Relaxed structures from a DFT study of one V atom on free-standing monolayer h-BN with a six-atom hole (one ring)

They can include metastable forms and reference structures, such as a clean host or a free molecule. Learned potentials proposed many of the starting structures, and made any amorphous part.

A slab (B33N33V, net moment 1 μB), relaxed in r2SCAN+rVV10:
67
Lattice="14.9964 0 0 -7.4982 12.9873 0 0 0 14" pbc="T T F"
B 12.458 1.416 6.948
N 12.487 2.851 6.946
B 11.246 3.599 6.95
B 8.744 7.953 6.949
N 8.734 9.412 6.939
B 7.487 10.034 6.934
N 6.245 0.729 7.034
N 8.725 0.733 7.005
N 11.204 0.735 6.969
B 5.035 1.463 7.047
B 7.492 1.457 7.012
B 9.968 1.46 6.976
N -0.01 2.785 7.023
N 4.995 2.907 7.04
N 7.487 2.904 6.996
N 9.98 2.899 6.957
B -1.216 3.535 6.984
B 1.143 3.574 7.039
B 6.252 3.635 7.012
B 8.74 3.627 6.971
B 3.766 3.66 7.047
N -1.256 5.021 6.986
N 1.229 5.041 7.029
N 11.24 5.047 6.955
N 3.741 5.079 7.035
N 6.239 5.075 6.999
N 8.737 5.07 6.962
B -2.497 5.759 6.971
B -0.022 5.762 7.01
B 2.467 5.782 7.033
B 4.993 5.803 7.015
B 7.493 5.795 6.973
B 9.997 5.782 6.956
N -2.51 7.214 6.98
N -0.013 7.214 7.015
N 2.489 7.23 7.031
N 4.989 7.243 7.009
N 7.486 7.242 6.96
N 9.987 7.229 6.955
B -1.262 7.937 7.003
B 1.231 7.944 7.029
B -3.757 7.957 6.971
B 3.737 7.971 7.025
B 6.236 7.958 6.98
N -3.77 9.399 6.987
N -1.261 9.382 7.016
N 1.24 9.389 7.036
N 3.752 9.421 7.033
N 6.232 9.418 6.971
B -2.516 10.104 7.012
B -0.015 10.104 7.029
B 2.487 10.12 7.038
B -5.014 10.192 6.985
B 4.995 10.191 7.019
N -2.519 11.548 7.032
N -5.068 11.596 7.031
N -0.015 11.551 7.03
N 2.491 11.56 7.033
B -3.823 12.208 7.044
B -1.271 12.26 7.033
B 1.236 12.274 7.023
B 3.753 12.282 7.02
N 3.765 0.708 7.066
B 2.806 1.632 7.066
N 2.482 2.926 7.064
N 5.044 11.633 7.05
V 6.655 12.866 7.054

A slab (B33N33V, net moment 1 μB), relaxed in r2SCAN+rVV10:
67
Lattice="14.9964 0 0 -7.4982 12.9873 0 0 0 14" pbc="T T F"
N 11.261 0.706 6.942
B 12.423 1.475 6.935
N 3.704 0.736 6.953
N 6.229 0.718 6.96
N 8.744 0.712 6.959
B 4.972 1.438 6.957
B 7.486 1.427 6.961
B 9.993 1.427 6.954
B 2.475 1.478 6.953
N 2.513 2.905 6.978
N 4.998 2.884 6.967
N 7.5 2.875 6.969
N 10.006 2.872 6.967
N 12.517 2.87 6.975
B -1.19 3.553 7.022
B 1.241 3.583 7.026
B 3.758 3.613 6.985
B 6.248 3.593 6.979
B 8.75 3.589 6.98
B 11.251 3.597 6.985
N -1.236 5.015 7.034
N 1.246 5.038 7.037
N 6.249 5.04 7.004
N 8.753 5.035 7.004
N 11.256 5.034 7.012
N 3.75 5.053 7.012
B 7.499 5.744 7.017
B -2.484 5.754 7.026
B 0.002 5.761 7.04
B 2.492 5.767 7.028
B 4.994 5.759 7.018
B 10.007 5.751 7.017
N -2.502 7.205 7.031
N -0.008 7.207 7.036
N 2.492 7.213 7.033
N 4.987 7.203 7.037
N 7.497 7.196 7.042
N 10.006 7.197 7.035
B -3.745 7.948 7.032
B -1.255 7.937 7.029
B 1.239 7.936 7.03
B 3.734 7.946 7.035
B 6.227 7.884 7.049
B 8.764 7.884 7.047
N -3.768 9.392 7.029
N -1.265 9.379 7.015
N 1.237 9.377 7.016
N 3.741 9.383 7.032
B -2.518 10.114 7.011
B -0.014 10.1 7.004
B 2.489 10.102 7.012
B -4.995 10.199 7.038
B 4.965 10.182 7.042
N -0.016 11.543 6.982
N 2.506 11.54 6.987
N -5.103 11.593 7.023
N -2.543 11.553 6.988
N 5.057 11.566 7.029
B 3.815 12.222 6.985
B -3.849 12.262 6.987
B -1.283 12.259 6.974
B 1.25 12.251 6.973
V 0.303 0.775 7.053
N 0.034 2.789 7.054
N 6.208 9.361 7.065
N 8.77 9.364 7.061
B 7.488 9.73 7.065

A slab (B33N33V, net moment 1 μB), relaxed in r2SCAN+rVV10:
67
Lattice="14.9964 0 0 -7.4982 12.9873 0 0 0 14" pbc="T T F"
B 12.422 1.483 6.931
N 12.506 2.874 6.938
B 11.248 3.612 6.948
N 8.701 9.404 6.947
B 7.444 10.098 6.949
N 6.257 0.716 7.033
N 8.755 0.715 7.007
N 11.26 0.704 6.97
B 5.041 1.448 7.046
B 7.51 1.438 7.014
B 9.998 1.438 6.979
N -0.002 2.817 7.029
N 5.003 2.889 7.042
N 7.503 2.882 7
N 10.003 2.879 6.96
B -1.19 3.565 6.984
B 1.151 3.589 7.045
B 6.262 3.613 7.014
B 8.754 3.608 6.974
N -1.255 5.04 6.986
N 1.231 5.048 7.033
N 6.246 5.048 7
N 8.747 5.048 6.963
N 3.742 5.06 7.037
N 11.242 5.051 6.954
B -2.498 5.772 6.97
B -0.018 5.773 7.012
B 2.472 5.773 7.035
B 4.996 5.776 7.015
B 7.499 5.772 6.974
B 9.994 5.783 6.955
N -2.518 7.223 6.978
N -0.016 7.221 7.015
N 2.486 7.215 7.032
N 4.985 7.206 7.008
N 7.488 7.209 6.961
N 9.979 7.226 6.954
B -1.268 7.942 7.002
B 1.233 7.939 7.029
B 3.738 7.938 7.025
B 6.236 7.919 6.98
B -3.772 7.961 6.97
B 8.728 7.956 6.951
N -3.791 9.406 6.984
N -1.269 9.386 7.013
N 1.241 9.383 7.034
N 3.747 9.382 7.034
N 6.227 9.351 6.972
B -2.532 10.104 7.007
B -0.015 10.098 7.026
B 2.498 10.098 7.037
B 5.004 10.114 7.022
B -5.057 10.182 6.982
N -2.531 11.548 7.026
N -0.004 11.544 7.028
N 2.525 11.543 7.031
N -5.105 11.603 7.02
N 5.088 11.556 7.05
B -3.844 12.207 7.036
B -1.27 12.249 7.03
B 3.815 12.234 7.018
B 1.262 12.254 7.023
N 3.762 0.703 7.06
B 2.804 1.631 7.067
N 2.484 2.923 7.069
B 3.772 3.645 7.05
V 6.966 12.333 7.051

A slab (B33N33V, net moment 1 μB), relaxed in r2SCAN+rVV10:
67
Lattice="14.9964 0 0 -7.4982 12.9873 0 0 0 14" pbc="T T F"
B 2.528 1.412 6.938
N 2.5 2.847 6.934
B 3.741 3.594 6.939
N 3.747 5.043 6.941
B 4.99 5.777 6.942
N 4.999 7.225 6.94
N 7.5 7.237 6.946
B 6.243 7.949 6.934
N 6.252 9.407 6.925
B 7.5 10.029 6.917
N 3.783 0.731 6.964
N 6.261 0.729 7.007
N 8.742 0.725 7.045
B 5.019 1.456 6.974
B 7.495 1.453 7.017
N 0 2.78 7.011
N 5.007 2.894 6.952
N 7.5 2.899 6.999
N 9.991 2.902 7.047
B 1.207 3.531 6.971
B -1.153 3.569 7.032
B 6.246 3.622 6.966
B 8.735 3.63 7.013
B 11.22 3.656 7.049
N -1.239 5.036 7.02
N 1.246 5.016 6.973
N 6.25 5.065 6.951
N 8.747 5.071 6.993
N 11.246 5.075 7.029
B -2.477 5.777 7.024
B 0.012 5.757 6.999
B 2.488 5.755 6.958
B 7.493 5.791 6.962
B 9.994 5.799 7.006
N -2.499 7.226 7.021
N 0.003 7.21 7.005
N 2.5 7.21 6.969
N 9.998 7.239 6.996
B -1.241 7.94 7.02
B 1.252 7.933 6.995
B -3.747 7.967 7.013
B 3.747 7.952 6.96
B 8.751 7.953 6.965
N -3.763 9.417 7.021
N -1.25 9.385 7.03
N 1.251 9.377 7.013
N 3.759 9.395 6.981
N 8.755 9.413 6.955
B -2.498 10.116 7.032
B 0.005 10.1 7.028
B 2.506 10.1 7.012
B -5.006 10.188 7.006
B 5.004 10.188 6.979
N 0.005 11.547 7.034
N 2.509 11.544 7.039
N -5.055 11.629 7.04
N -2.502 11.555 7.03
N 5.057 11.591 7.033
B -3.764 12.278 7.015
B -1.247 12.27 7.024
B 1.261 12.256 7.041
V -6.666 12.866 7.042
N 11.222 0.704 7.083
B 9.952 1.458 7.06
B 12.18 1.627 7.078
N 12.504 2.921 7.065
B 3.813 12.203 7.053
